Relaxed crystal structures

GdAg8Ga7O8S8 (P1), relaxed in r2SCAN:
{"group": "P1", "cell": {"a": 9.812, "b": 8.02, "c": 7.757, "alpha": 82.76, "beta": 102.97, "gamma": 91.46}, "sites": [["Ag", "1a", 0.0398, 0.2774, 0.0591], ["Ag", "1a", 0.1609, 0.7724, 0.3485], ["Ag", "1a", 0.9087, 0.5492, 0.7713], ["Ag", "1a", 0.8814, 0.9197, 0.2124], ["Ag", "1a", 1.1683, 0.7664, 0.8536], ["Ag", "1a", 1.1731, 0.3198, 0.4369], ["Ag", "1a", -0.0875, 0.507, 0.3059], ["Ag", "1a", 0.0784, 0.1362, 0.7478], ["Gd", "1a", 0.6729, 0.1329, 0.4361], ["Ga", "1a", 0.4277, 0.5804, 0.6588], ["Ga", "1a", 0.6145, 0.2306, 0.8895], ["Ga", "1a", 0.6041, 0.7346, 0.3654], ["Ga", "1a", 0.6302, 0.6399, 0.9594], ["Ga", "1a", 0.3958, 0.0694, 0.1416], ["Ga", "1a", 0.4228, 0.4737, 0.2387], ["Ga", "1a", 0.4426, -0.0102, 0.7234], ["O", "1a", 0.4804, 0.2592, 0.2433], ["O", "1a", 0.5119, 0.7708, 0.7646], ["O", "1a", 0.5526, 0.6284, 0.156], ["O", "1a", 0.5889, 0.1346, 0.6771], ["O", "1a", 0.554, 0.4523, 0.8463], ["O", "1a", 0.5103, -0.0649, 0.3261], ["O", "1a", 0.4709, 0.0823, 0.941], ["O", "1a", 0.498, 0.561, 0.4603], ["S", "1a", 0.1967, 0.5209, 0.1496], ["S", "1a", 0.2322, 0.0217, 0.5485], ["S", "1a", 0.8906, 0.3291, 0.5805], ["S", "1a", 0.8565, 0.6896, 1.0138], ["S", "1a", 0.7973, 0.2134, 1.1168], ["S", "1a", 0.8136, 0.8136, 0.5055], ["S", "1a", 0.2029, 0.5631, 0.6422], ["S", "1a", 0.171, -0.0075, 0.0639]]}

Ag8MnGa7O8S8 (P1), relaxed in r2SCAN:
{"group": "P1", "cell": {"a": 9.102, "b": 8.061, "c": 8.137, "alpha": 88.73, "beta": 94.01, "gamma": 95.33}, "sites": [["Ag", "1a", 0.0398, 0.2774, 0.0591], ["Ag", "1a", -0.0387, 0.7513, 0.547], ["Ag", "1a", 0.9199, 0.4302, 0.7509], ["Ag", "1a", 0.9132, 0.9325, 0.2233], ["Ag", "1a", 0.8112, 0.6805, 0.9581], ["Ag", "1a", 0.8921, 0.2096, 0.4648], ["Ag", "1a", -0.0753, 0.5275, 0.268], ["Ag", "1a", -0.0526, 0.0223, 0.7811], ["Mn", "1a", 0.3309, 0.185, 0.1224], ["Ga", "1a", 0.3272, 0.693, 0.627], ["Ga", "1a", 0.5193, 0.3825, 0.8053], ["Ga", "1a", 0.5246, 0.8771, 0.3118], ["Ga", "1a", 0.5185, 0.796, 0.9032], ["Ga", "1a", 0.5221, 0.2877, 0.4017], ["Ga", "1a", 0.3272, 0.5972, 0.2213], ["Ga", "1a", 0.3186, 0.1042, 0.7114], ["O", "1a", 0.3972, 0.3897, 0.243], ["O", "1a", 0.3817, 0.8903, 0.7481], ["O", "1a", 0.4611, 0.758, 0.1171], ["O", "1a", 0.4595, 0.2588, 0.6135], ["O", "1a", 0.4678, 0.5998, 0.7789], ["O", "1a", 0.4548, 0.0864, 0.2944], ["O", "1a", 0.3695, 0.2358, 0.8986], ["O", "1a", 0.389, 0.7212, 0.4134], ["S", "1a", 0.1119, 0.577, 0.072], ["S", "1a", 0.1128, 0.055, 0.5527], ["S", "1a", 0.7338, 0.4397, 0.4523], ["S", "1a", 0.7298, 0.9582, 0.9437], ["S", "1a", 0.7343, 0.3812, 0.9537], ["S", "1a", 0.7431, 0.9105, 0.4479], ["S", "1a", 0.1245, 0.5251, 0.5813], ["S", "1a", 0.1295, 0.0038, 0.0608]]}

Ag7ZnMnGa7O8S8 (P1), relaxed in r2SCAN:
{"group": "P1", "cell": {"a": 9.287, "b": 7.818, "c": 7.88, "alpha": 94.68, "beta": 86.76, "gamma": 95.55}, "sites": [["Mn", "1a", 0.0887, 0.3728, 0.3199], ["Ag", "1a", 0.0645, 0.8296, 0.4943], ["Ag", "1a", 0.8816, 0.5688, 0.7199], ["Ag", "1a", 0.9206, 1.0746, 0.093], ["Ag", "1a", 1.1527, 0.8585, 0.9772], ["Ag", "1a", 0.8607, 0.0738, 0.6387], ["Ag", "1a", -0.1563, 0.5862, 0.1577], ["Ag", "1a", 0.1073, 0.3309, 0.821], ["Zn", "1a", 0.3851, 0.1417, 0.1726], ["Ga", "1a", 0.4008, 0.6418, 0.6331], ["Ga", "1a", 0.5927, 0.2509, 0.9165], ["Ga", "1a", 0.5991, 0.7562, 0.3763], ["Ga", "1a", 0.5894, 0.8353, 0.9594], ["Ga", "1a", 0.6088, 0.3337, 0.4849], ["Ga", "1a", 0.3927, 0.5603, 0.0567], ["Ga", "1a", 0.4079, 0.0699, 0.5894], ["O", "1a", 0.4664, 0.3584, 0.0711], ["O", "1a", 0.476, 0.8531, 0.5502], ["O", "1a", 0.5168, 0.7367, 0.1652], ["O", "1a", 0.5361, 0.2483, 0.6958], ["O", "1a", 0.4621, 0.6575, 0.8516], ["O", "1a", 0.4824, 0.1615, 0.3871], ["O", "1a", 0.5115, 0.0394, 0.9842], ["O", "1a", 0.5405, 0.5465, 0.4777], ["S", "1a", 0.1544, 0.5587, 0.0834], ["S", "1a", 0.1911, 0.0417, 0.7254], ["S", "1a", 0.8488, 0.3343, 0.4774], ["S", "1a", 0.8152, 0.8492, 0.85], ["S", "1a", 0.8245, 0.3293, 0.9664], ["S", "1a", 0.8283, 0.8499, 0.3373], ["S", "1a", 0.1741, 0.5496, 0.577], ["S", "1a", 0.1516, 0.0833, 0.255]]}

Ag7CuMnGa7O8S8 (P1), relaxed in r2SCAN:
{"group": "P1", "cell": {"a": 9.197, "b": 8.01, "c": 8.105, "alpha": 87.52, "beta": 94.8, "gamma": 95.13}, "sites": [["Cu", "1a", 0.1382, 0.3259, 0.0471], ["Ag", "1a", 0.0252, 0.7525, 0.5323], ["Ag", "1a", 1.0035, 0.4246, 0.7453], ["Ag", "1a", 0.9557, 0.9529, 0.2069], ["Ag", "1a", 0.8844, 0.6855, 0.9253], ["Ag", "1a", 0.9884, 0.2224, 0.4514], ["Ag", "1a", -0.0031, 0.5398, 0.2454], ["Ag", "1a", 0.039, 0.0283, 0.769], ["Mn", "1a", 0.3977, 0.2045, 0.1164], ["Ga", "1a", 0.4022, 0.7011, 0.6221], ["Ga", "1a", 0.5985, 0.387, 0.799], ["Ga", "1a", 0.5998, 0.8885, 0.3084], ["Ga", "1a", 0.5955, 0.804, 0.8972], ["Ga", "1a", 0.603, 0.2963, 0.391], ["Ga", "1a", 0.4048, 0.6119, 0.215], ["Ga", "1a", 0.3987, 0.1153, 0.6986], ["O", "1a", 0.4771, 0.4059, 0.2357], ["O", "1a", 0.4574, 0.8978, 0.7414], ["O", "1a", 0.5387, 0.7725, 0.1117], ["O", "1a", 0.5404, 0.2702, 0.603], ["O", "1a", 0.5431, 0.6055, 0.7765], ["O", "1a", 0.5317, 0.0983, 0.2838], ["O", "1a", 0.4513, 0.2382, 0.8893], ["O", "1a", 0.4634, 0.7323, 0.4081], ["S", "1a", 0.1916, 0.5967, 0.06], ["S", "1a", 0.1975, 0.056, 0.5354], ["S", "1a", 0.8178, 0.4402, 0.4385], ["S", "1a", 0.8074, 0.9647, 0.9185], ["S", "1a", 0.8166, 0.3844, 0.943], ["S", "1a", 0.8144, 0.922, 0.4508], ["S", "1a", 0.1996, 0.5365, 0.5727], ["S", "1a", 0.1724, 0.0627, 0.0609]]}

Ag8MnGa7O8SeS7 (P1), relaxed in r2SCAN:
{"group": "P1", "cell": {"a": 9.11, "b": 8.083, "c": 8.137, "alpha": 88.83, "beta": 93.62, "gamma": 94.7}, "sites": [["Ag", "1a", 0.0398, 0.2724, 0.0591], ["Ag", "1a", -0.0327, 0.7516, 0.5407], ["Ag", "1a", 0.9316, 0.4295, 0.744], ["Ag", "1a", 0.925, 0.9344, 0.218], ["Ag", "1a", 0.8197, 0.6822, 0.9505], ["Ag", "1a", 0.9127, 0.2141, 0.4583], ["Ag", "1a", -0.0708, 0.5307, 0.2613], ["Ag", "1a", -0.0419, 0.0217, 0.7775], ["Mn", "1a", 0.3392, 0.1913, 0.1235], ["Ga", "1a", 0.3382, 0.6976, 0.6271], ["Ga", "1a", 0.5289, 0.3842, 0.8042], ["Ga", "1a", 0.5378, 0.8812, 0.3107], ["Ga", "1a", 0.5301, 0.7976, 0.9021], ["Ga", "1a", 0.5339, 0.2874, 0.4015], ["Ga", "1a", 0.3436, 0.6021, 0.2244], ["Ga", "1a", 0.3302, 0.1075, 0.7129], ["O", "1a", 0.4094, 0.3928, 0.2455], ["O", "1a", 0.3928, 0.893, 0.7493], ["O", "1a", 0.4769, 0.7601, 0.1179], ["O", "1a", 0.4707, 0.2599, 0.6135], ["O", "1a", 0.4775, 0.6018, 0.7787], ["O", "1a", 0.4663, 0.0895, 0.2923], ["O", "1a", 0.3803, 0.2395, 0.899], ["O", "1a", 0.4043, 0.7264, 0.4148], ["Se", "1a", 0.1237, 0.5829, 0.0552], ["S", "1a", 0.1272, 0.0556, 0.5528], ["S", "1a", 0.745, 0.4369, 0.451], ["S", "1a", 0.7399, 0.9604, 0.9395], ["S", "1a", 0.745, 0.3839, 0.9489], ["S", "1a", 0.756, 0.9171, 0.4445], ["S", "1a", 0.137, 0.5321, 0.5752], ["S", "1a", 0.1444, 0.0058, 0.0598]]}

NaAg7MnGa7O8S8 (P1), relaxed in r2SCAN:
{"group": "P1", "cell": {"a": 9.253, "b": 7.919, "c": 8.002, "alpha": 85.47, "beta": 89.99, "gamma": 94.09}, "sites": [["Ag", "1a", 0.015, 0.275, 0.063], ["Ag", "1a", -0.1481, 0.6522, 0.6689], ["Ag", "1a", 0.9181, 0.3178, 0.7283], ["Ag", "1a", 0.7435, 1.0868, 0.0024], ["Na", "1a", 0.83, 0.5467, 1.2025], ["Ag", "1a", 0.7513, 0.0491, 0.491], ["Ag", "1a", 0.0179, 0.867, 0.4186], ["Ag", "1a", -0.0069, -0.1495, 0.907], ["Mn", "1a", 0.5122, 0.3241, -0.2925], ["Ga", "1a", 0.2864, 0.6488, 0.5596], ["Ga", "1a", 0.3157, 0.1524, 1.0713], ["Ga", "1a", 0.5033, 0.8363, 0.226], ["Ga", "1a", 0.4799, 0.7455, 0.8072], ["Ga", "1a", 0.4767, 0.2547, 0.3413], ["Ga", "1a", 0.2945, 0.5753, 0.148], ["Ga", "1a", 0.275, 0.0666, 0.6783], ["O", "1a", 0.3664, 0.3601, 0.1712], ["O", "1a", 0.3401, 0.8521, 0.6651], ["O", "1a", 0.4287, 0.7367, 0.0321], ["O", "1a", 0.3773, 0.2355, 0.5421], ["O", "1a", 0.4184, 0.5479, 0.7075], ["O", "1a", 0.4486, 0.0578, 0.2259], ["O", "1a", 0.3797, 0.1602, 0.8556], ["O", "1a", 0.3684, 0.6776, 0.3418], ["S", "1a", 0.0858, 0.5697, 0.0138], ["S", "1a", 0.0387, 0.0641, 0.6562], ["S", "1a", 0.6782, 0.3523, 0.4629], ["S", "1a", 0.7, 0.8682, 0.7666], ["S", "1a", 0.6976, 0.3775, 0.8982], ["S", "1a", 0.7414, 0.8616, 0.2463], ["S", "1a", 0.0593, 0.5551, 0.5062], ["S", "1a", 0.1075, 0.009, 0.1436]]}

Ag8MnGa7O8S8 (P1), relaxed in r2SCANh:
{"group": "P1", "cell": {"a": 9.149, "b": 8.048, "c": 8.125, "alpha": 88.45, "beta": 94.67, "gamma": 95.99}, "sites": [["Ag", "1a", 0.0398, 0.2774, 0.0591], ["Ag", "1a", 0.0399, 0.7953, 0.5597], ["Ag", "1a", 0.9088, 0.4332, 0.7531], ["Ag", "1a", 0.9265, 0.9316, 0.237], ["Ag", "1a", 0.8108, 0.6784, 0.986], ["Ag", "1a", 0.8105, 0.1788, 0.4662], ["Ag", "1a", -0.0604, 0.527, 0.297], ["Ag", "1a", -0.0715, 0.0337, 0.7834], ["Mn", "1a", 0.3328, 0.1868, 0.1332], ["Ga", "1a", 0.3289, 0.6908, 0.6336], ["Ga", "1a", 0.5197, 0.3853, 0.8181], ["Ga", "1a", 0.5237, 0.8811, 0.3202], ["Ga", "1a", 0.5155, 0.7999, 0.9119], ["Ga", "1a", 0.5212, 0.2952, 0.4153], ["Ga", "1a", 0.3271, 0.5993, 0.2278], ["Ga", "1a", 0.3178, 0.106, 0.7221], ["O", "1a", 0.3987, 0.3935, 0.2524], ["O", "1a", 0.3808, 0.8925, 0.7529], ["O", "1a", 0.4565, 0.7642, 0.1245], ["O", "1a", 0.4582, 0.2633, 0.6252], ["O", "1a", 0.4669, 0.6019, 0.79], ["O", "1a", 0.4552, 0.0899, 0.3091], ["O", "1a", 0.372, 0.2359, 0.9102], ["O", "1a", 0.3891, 0.7222, 0.4212], ["S", "1a", 0.1098, 0.5761, 0.0836], ["S", "1a", 0.104, 0.0955, 0.5725], ["S", "1a", 0.7329, 0.4541, 0.4655], ["S", "1a", 0.7284, 0.9552, 0.9581], ["S", "1a", 0.7336, 0.3805, 0.9663], ["S", "1a", 0.7466, 0.8807, 0.4472], ["S", "1a", 0.1227, 0.5219, 0.5925], ["S", "1a", 0.1323, 0.0054, 0.0662]]}

Ag8MnGa6GeO8S8 (P1), relaxed in r2SCANh:
{"group": "P1", "cell": {"a": 9.404, "b": 8.07, "c": 7.991, "alpha": 87.96, "beta": 97.69, "gamma": 94}, "sites": [["Ag", "1a", 0.036, 0.2744, 0.0591], ["Ag", "1a", 0.0357, 0.7579, 0.5746], ["Ag", "1a", 0.9248, 0.4487, 0.7333], ["Ag", "1a", 0.9843, 0.9586, 0.2414], ["Ag", "1a", 1.0343, 0.7402, 0.9628], ["Ag", "1a", 1.0445, 0.2303, 0.4851], ["Ag", "1a", 0.1678, 0.5427, 0.3469], ["Ag", "1a", 0.1703, 0.0493, 0.8088], ["Mn", "1a", 0.4171, 0.2497, 0.1407], ["Ga", "1a", 0.4356, 0.7518, 0.6338], ["Ga", "1a", 0.6354, 0.4231, 0.8424], ["Ga", "1a", 0.6385, 0.9288, 0.3366], ["Ge", "1a", 0.6376, 0.8286, 0.9238], ["Ga", "1a", 0.6527, 0.3283, 0.4177], ["Ga", "1a", 0.4492, 0.6464, 0.2319], ["Ga", "1a", 0.457, 0.1591, 0.7173], ["O", "1a", 0.5244, 0.4472, 0.2743], ["O", "1a", 0.5105, 0.9351, 0.7726], ["O", "1a", 0.579, 0.8066, 0.1284], ["O", "1a", 0.5983, 0.3081, 0.6354], ["O", "1a", 0.5777, 0.6442, 0.8057], ["O", "1a", 0.5788, 0.136, 0.3077], ["O", "1a", 0.4942, 0.2761, 0.9139], ["O", "1a", 0.5023, 0.7771, 0.4259], ["S", "1a", 0.2448, 0.5739, 0.0728], ["S", "1a", 0.265, 0.082, 0.5414], ["S", "1a", 0.8765, 0.4463, 0.4309], ["S", "1a", 0.8446, 0.9524, 0.9321], ["S", "1a", 0.8444, 0.4655, 1.0052], ["S", "1a", 0.8535, 0.9489, 0.4854], ["S", "1a", 0.2401, 0.5898, 0.6469], ["S", "1a", 0.2051, 0.0586, 0.1089]]}

Ag7HgMnGa7O8S8 (P1), relaxed in r2SCANh:
{"group": "P1", "cell": {"a": 9.42, "b": 8.134, "c": 8.075, "alpha": 86.99, "beta": 97.32, "gamma": 95.08}, "sites": [["Ag", "1a", 0, 0.258, 0.042], ["Ag", "1a", 0.0227, 0.7469, 0.4975], ["Ag", "1a", 0.9075, 0.4439, 0.6668], ["Ag", "1a", 0.9178, 0.9249, 0.1718], ["Ag", "1a", 1.0179, 0.7123, 0.92], ["Ag", "1a", 1.0065, 0.2091, 0.4238], ["Ag", "1a", 0.1569, 0.525, 0.2845], ["Hg", "1a", 0.169, 0.0432, 0.8216], ["Mn", "1a", 0.4131, 0.2435, 0.0805], ["Ga", "1a", 0.4285, 0.7282, 0.577], ["Ga", "1a", 0.6132, 0.4097, 0.7733], ["Ga", "1a", 0.6215, 0.919, 0.2755], ["Ga", "1a", 0.6295, 0.8136, 0.8621], ["Ga", "1a", 0.6363, 0.3201, 0.356], ["Ga", "1a", 0.4398, 0.6401, 0.1699], ["Ga", "1a", 0.4483, 0.1336, 0.6573], ["O", "1a", 0.5106, 0.4392, 0.213], ["O", "1a", 0.5001, 0.9193, 0.6976], ["O", "1a", 0.5678, 0.8014, 0.0735], ["O", "1a", 0.5765, 0.2938, 0.5692], ["O", "1a", 0.5621, 0.6243, 0.7392], ["O", "1a", 0.5649, 0.127, 0.2512], ["O", "1a", 0.4792, 0.2519, 0.851], ["O", "1a", 0.4839, 0.7648, 0.3648], ["S", "1a", 0.2348, 0.5663, 0.0115], ["S", "1a", 0.2207, 0.067, 0.5417], ["S", "1a", 0.8597, 0.4399, 0.3662], ["S", "1a", 0.85, 0.9321, 0.8691], ["S", "1a", 0.8231, 0.446, 0.9344], ["S", "1a", 0.8315, 0.9316, 0.4403], ["S", "1a", 0.2216, 0.5766, 0.5795], ["S", "1a", 0.1909, 0.0714, 0.1128]]}
